Relaxed structures from a DFT study of the reaction O-Hf(NEtMe)3* + H2 → O-HfH(NEtMe)2* + HNEtMe (co-reactant's ligand exchange; following O-H* + Hf(NEtMe)4 → O-Hf(NEtMe)3* + HNEtMe; the grafted Hf is bonded to one O and one OH of the surface) on α-cristobalite SiO2(101) with 4.9 single silanols per nm²

They can include metastable forms and reference structures, such as a clean host or a free molecule. Learned potentials proposed many of the starting structures, and made any amorphous part.

A slab (C6H32HfN2O64Si32), relaxed in r2SCAN+rVV10 with the first 40 atoms held:
137
Lattice="12.8567 0 0 -2.0524 12.6918 0 0 0 27.5" pbc="T T F"
H 7.08 2.814 6
H 3.353 5.987 6
H -0.375 9.16 6
H 8.755 12.333 6
H 1.73 0.184 6.474
H 10.859 3.357 6.474
H 7.132 6.53 6.474
H 3.405 9.703 6.474
O 5.86 1.102 7.332
O 2.133 4.275 7.332
O 11.262 7.448 7.332
O 7.535 10.621 7.332
Si 6.589 2.542 7.355
Si 2.862 5.715 7.355
Si -0.866 8.888 7.355
Si 8.264 12.061 7.355
Si 2.254 0.295 7.843
O 9.267 0.518 7.773
Si 11.383 3.467 7.843
O 5.539 3.691 7.773
Si 7.656 6.64 7.843
O 1.812 6.864 7.773
Si 3.929 9.813 7.843
O 10.941 10.037 7.773
O 0 2.816 7.898
O 9.129 5.989 7.898
O 5.402 9.162 7.898
O 1.675 12.335 7.898
Si 5.232 0.017 8.345
O 2.383 1.84 8.29
Si 1.505 3.19 8.345
O 11.512 5.013 8.29
Si 10.634 6.363 8.345
O 7.785 8.186 8.29
Si 6.907 9.536 8.345
O 4.058 11.358 8.29
O 7.806 2.577 8.414
O 4.078 5.75 8.414
O 0.351 8.923 8.414
O 9.481 12.096 8.414
Si 1.651 8.062 8.85
Si 9.106 1.719 8.854
O 10.408 2.675 8.864
Si 5.379 4.893 8.85
O 6.68 5.85 8.862
O 2.951 9.022 8.863
Si 10.779 11.238 8.853
O -0.775 12.192 8.864
O 5.225 0.671 9.819
O 1.526 3.818 9.831
O 10.664 7.01 9.821
O 6.919 10.189 9.822
O 5.203 4.32 10.349
O 1.471 7.445 10.331
O 10.569 10.666 10.349
O 8.922 1.15 10.358
O 9.224 5.333 11.229
O 5.462 8.534 11.233
Si 4.556 0.448 11.269
O 0.087 2.154 11.265
Si 0.868 3.575 11.28
Si 9.998 6.756 11.262
Si 6.261 9.94 11.269
O 1.721 11.725 11.259
O 3.57 1.668 11.638
O -0.156 4.784 11.608
O 8.969 7.954 11.598
O 5.247 11.144 11.639
Si 9.41 1.359 11.891
Si 5.687 4.549 11.878
Si 1.948 7.685 11.86
Si 11.073 10.849 11.879
O 10.875 0.738 12.138
O 7.155 3.93 12.13
O 3.42 7.08 12.136
O -0.316 10.22 12.075
O 5.82 6.12 12.232
O 2.07 9.259 12.169
O 9.527 2.922 12.274
O -1.663 12.411 12.279
O 5.754 0.477 12.36
Si 12.425 1.104 12.393
O 2.014 3.609 12.419
Si 8.7 4.304 12.374
O 11.157 6.78 12.39
Si 4.963 7.479 12.365
O 7.43 9.95 12.387
Si 1.226 10.626 12.356
Si -0.375 5.92 12.744
Si 8.746 9.078 12.744
Si 5.009 12.312 12.728
O 8.352 0.579 12.844
Si 3.363 2.793 12.798
O 4.629 3.8 12.835
O 0.896 6.917 12.822
O 10.023 10.064 12.835
O 8.926 5.003 13.831
O 5.191 8.159 13.832
O 1.497 11.209 13.818
O -0.222 1.774 13.864
H 0.661 1.696 14.249
O 3.072 2.142 14.246
H 9.829 4.955 14.175
O -0.719 5.22 14.176
H 6.102 8.129 14.159
O 8.385 8.356 14.16
O 4.614 11.63 14.18
H 8.743 7.473 14.308
H -0.302 4.373 14.364
H 4.972 10.758 14.393
H 3.819 1.729 14.746
H 2.688 8.522 14.872
H -0.452 12.461 15.012
H 5.02 0.885 15.364
Hf 2.458 11.761 15.431
C 2.423 8.366 15.92
H 2.391 7.29 16.096
H 1.418 8.764 16.088
C -0.455 12.461 16.103
H 1.3 0.771 16.449
H -1.234 11.758 16.424
N 3.497 10.458 16.573
N 0.856 12.095 16.607
H 4.43 8.581 16.664
C 3.441 9.037 16.826
H 4.425 12.266 17.122
H 5.502 10.875 17.154
C 4.467 11.187 17.357
H 3.187 8.851 17.883
C 0.901 12.012 18.061
H 0.811 9.863 18.24
H -0.771 10.643 18.346
H 4.29 11.091 18.438
H 1.944 12.068 18.39
H 2.451 0.2 18.491
C 0.28 10.736 18.623
H 0.339 10.726 19.713

A slab (C6H32HfN2O64Si32), relaxed in r2SCAN+rVV10 with the first 40 atoms held:
137
Lattice="12.8567 0 0 -2.0524 12.6918 0 0 0 27.5" pbc="T T F"
H 7.08 2.814 6
H 3.353 5.987 6
H -0.375 9.16 6
H 8.755 12.333 6
H 1.73 0.184 6.474
H 10.859 3.357 6.474
H 7.132 6.53 6.474
H 3.405 9.703 6.474
O 5.86 1.102 7.332
O 2.133 4.275 7.332
O 11.262 7.448 7.332
O 7.535 10.621 7.332
Si 6.589 2.542 7.355
Si 2.862 5.715 7.355
Si -0.866 8.888 7.355
Si 8.264 12.061 7.355
Si 2.254 0.294 7.843
O 9.266 0.518 7.774
Si 11.383 3.467 7.843
O 5.539 3.691 7.774
Si 7.656 6.64 7.843
O 1.812 6.864 7.774
Si 3.929 9.813 7.843
O 10.942 10.037 7.774
O 0 2.816 7.898
O 9.129 5.989 7.898
O 5.402 9.162 7.898
O 1.675 12.335 7.898
Si 5.232 0.017 8.345
O 2.383 1.84 8.29
Si 1.505 3.19 8.345
O 11.512 5.013 8.29
Si 10.634 6.363 8.345
O 7.785 8.186 8.29
Si 6.907 9.536 8.345
O 4.058 11.358 8.29
O 7.806 2.577 8.414
O 4.078 5.75 8.414
O 0.351 8.923 8.414
O 9.48 12.096 8.414
Si 1.651 8.062 8.85
Si 9.107 1.719 8.854
O 10.408 2.675 8.865
Si 5.379 4.893 8.85
O 6.68 5.851 8.862
O 2.95 9.021 8.863
Si 10.779 11.238 8.853
O -0.775 12.193 8.864
O 5.224 0.669 9.821
O 1.525 3.82 9.83
O 10.661 7.012 9.82
O 6.914 10.191 9.822
O 5.205 4.319 10.348
O 1.472 7.44 10.329
O 10.574 10.664 10.348
O 8.929 1.147 10.358
O 9.217 5.341 11.229
O 5.451 8.544 11.237
Si 4.554 0.454 11.272
O 0.085 2.163 11.271
Si 0.864 3.585 11.279
Si 9.992 6.763 11.26
Si 6.254 9.948 11.269
O 1.713 11.735 11.266
O 3.57 1.679 11.635
O -0.159 4.794 11.605
O 8.963 7.961 11.595
O 5.244 11.154 11.642
Si 9.413 1.364 11.891
Si 5.688 4.555 11.876
Si 1.946 7.687 11.858
Si 11.075 10.852 11.879
O 7.154 3.934 12.136
O 3.416 7.079 12.141
O -0.317 10.221 12.085
O 10.877 0.743 12.151
O 5.821 6.127 12.223
O 2.071 9.262 12.155
O 9.53 2.928 12.264
O -1.661 12.415 12.271
O 5.752 0.487 12.364
Si 12.429 1.108 12.397
O 2.012 3.623 12.416
Si 8.701 4.309 12.374
O 11.15 6.788 12.39
Si 4.958 7.482 12.366
O 7.422 9.955 12.389
Si 1.228 10.627 12.36
Si -0.381 5.929 12.742
Si 8.741 9.085 12.741
Si 5.007 12.323 12.731
O 8.351 0.59 12.843
Si 3.361 2.805 12.793
O 4.628 3.81 12.835
O 0.89 6.926 12.822
O 10.018 10.071 12.829
O 8.933 5 13.833
O 5.189 8.153 13.836
O 1.51 11.196 13.822
O -0.211 1.766 13.872
H 0.689 1.732 14.225
O 3.062 2.159 14.241
H 9.839 4.957 14.169
O -0.73 5.229 14.172
H 6.101 8.129 14.158
O 8.382 8.367 14.16
O 4.618 11.651 14.188
H 8.762 7.497 14.325
H -0.293 4.396 14.378
H 4.992 10.79 14.414
H 3.79 1.717 14.742
H 2.655 8.486 14.862
H 1.898 0.105 15.17
H -1.052 10.47 15.16
H 10.528 11.677 15.368
H 4.899 0.836 15.464
Hf 2.454 11.68 15.473
C -1.449 11.23 15.837
C 2.418 8.334 15.918
H 2.35 7.259 16.089
H 1.437 8.772 16.121
C -0.394 12.295 16.113
N 3.57 10.387 16.549
H 4.457 8.485 16.59
N 0.848 11.77 16.68
H 1.248 0.378 16.779
C 3.487 8.965 16.792
H 11.079 10.734 16.752
H 5.594 10.764 17.092
H 4.531 12.17 17.12
C 4.568 11.088 17.327
H 3.264 8.777 17.855
C 0.702 11.323 18.05
H -0.009 10.492 18.145
H 1.662 10.979 18.434
H 4.416 10.965 18.408
H 0.345 12.136 18.697

A slab (C6H32HfN2O64Si32), relaxed in r2SCAN+rVV10 with the first 40 atoms held:
137
Lattice="12.8567 0 0 -2.0524 12.6918 0 0 0 27.5" pbc="T T F"
H 7.08 2.814 6
H 3.353 5.987 6
H -0.375 9.16 6
H 8.755 12.333 6
H 1.73 0.184 6.474
H 10.859 3.357 6.474
H 7.132 6.53 6.474
H 3.405 9.703 6.474
O 5.86 1.102 7.332
O 2.133 4.275 7.332
O 11.262 7.448 7.332
O 7.535 10.621 7.332
Si 6.589 2.542 7.355
Si 2.862 5.715 7.355
Si -0.866 8.888 7.355
Si 8.264 12.061 7.355
Si 2.254 0.294 7.843
O 9.266 0.518 7.774
Si 11.383 3.467 7.843
O 5.539 3.691 7.774
Si 7.656 6.64 7.843
O 1.812 6.864 7.774
Si 3.929 9.813 7.843
O 10.942 10.037 7.774
O 0 2.816 7.898
O 9.129 5.989 7.898
O 5.402 9.162 7.898
O 1.675 12.335 7.898
Si 5.232 0.017 8.345
O 2.383 1.84 8.29
Si 1.505 3.19 8.345
O 11.512 5.013 8.29
Si 10.634 6.363 8.345
O 7.785 8.186 8.29
Si 6.907 9.536 8.345
O 4.058 11.358 8.29
O 7.806 2.577 8.414
O 4.078 5.75 8.414
O 0.351 8.923 8.414
O 9.48 12.096 8.414
Si 1.65 8.062 8.85
Si 9.106 1.719 8.855
O 10.408 2.675 8.865
Si 5.379 4.894 8.85
O 6.68 5.851 8.862
O 2.951 9.021 8.864
Si 10.779 11.238 8.853
O -0.775 12.193 8.864
O 5.225 0.669 9.821
O 1.526 3.817 9.832
O 10.663 7.012 9.82
O 6.917 10.191 9.821
O 5.205 4.323 10.349
O 1.469 7.442 10.33
O 10.571 10.663 10.348
O 8.926 1.149 10.359
O 9.224 5.336 11.228
O 5.455 8.54 11.231
Si 4.554 0.451 11.271
O 0.085 2.159 11.273
Si 0.866 3.58 11.281
Si 9.996 6.759 11.26
Si 6.257 9.944 11.267
O 1.715 11.73 11.263
O 3.571 1.675 11.636
O -0.156 4.791 11.606
O 8.964 7.955 11.596
O 5.244 11.148 11.639
Si 9.41 1.361 11.893
Si 5.689 4.557 11.877
Si 1.947 7.686 11.859
Si 11.073 10.848 11.878
O 10.874 0.74 12.149
O 7.155 3.936 12.134
O 3.418 7.078 12.133
O -0.317 10.217 12.079
O 5.822 6.128 12.231
O 2.071 9.26 12.162
O 9.528 2.925 12.271
O -1.663 12.411 12.271
O 5.752 0.483 12.363
Si 12.427 1.103 12.397
O 2.013 3.616 12.42
Si 8.702 4.307 12.374
O 11.154 6.786 12.389
Si 4.958 7.484 12.364
O 7.424 9.95 12.388
Si 1.226 10.625 12.358
Si -0.378 5.926 12.743
Si 8.741 9.079 12.742
Si 5.006 12.317 12.729
O 8.349 0.584 12.845
Si 3.365 2.802 12.793
O 4.63 3.81 12.834
O 0.894 6.922 12.825
O 10.018 10.065 12.83
O 8.931 5.004 13.831
O 5.183 8.168 13.829
O 1.5 11.2 13.819
O -0.215 1.76 13.873
H 0.683 1.724 14.228
O 3.076 2.155 14.244
H 9.836 4.959 14.172
O -0.73 5.225 14.172
H 6.093 8.142 14.156
O 8.383 8.358 14.159
O 4.62 11.627 14.18
H 8.74 7.475 14.307
H -0.289 4.396 14.383
H 4.954 10.736 14.355
H 3.81 1.714 14.735
H 1.956 0.131 15.208
H -1.051 10.518 15.172
H 4.935 0.816 15.442
H 10.562 11.756 15.402
Hf 2.474 11.663 15.462
C -1.426 11.278 15.861
H 1.997 8.905 15.993
H 3.6 8.164 16.061
C -0.342 12.313 16.146
N 3.55 10.249 16.431
C 2.957 8.924 16.522
H 5.551 9.606 16.507
H 5.294 11.333 16.747
N 0.891 11.752 16.698
H 1.324 0.397 16.824
H 11.093 10.78 16.77
C 4.887 10.345 16.989
H 2.751 8.623 17.557
C 0.742 11.286 18.062
H 0 10.482 18.15
H 1.693 10.901 18.429
C 4.952 10.153 18.501
H 0.423 12.101 18.726
H 4.612 9.16 18.796
H 5.978 10.271 18.854
H 4.327 10.891 19.006
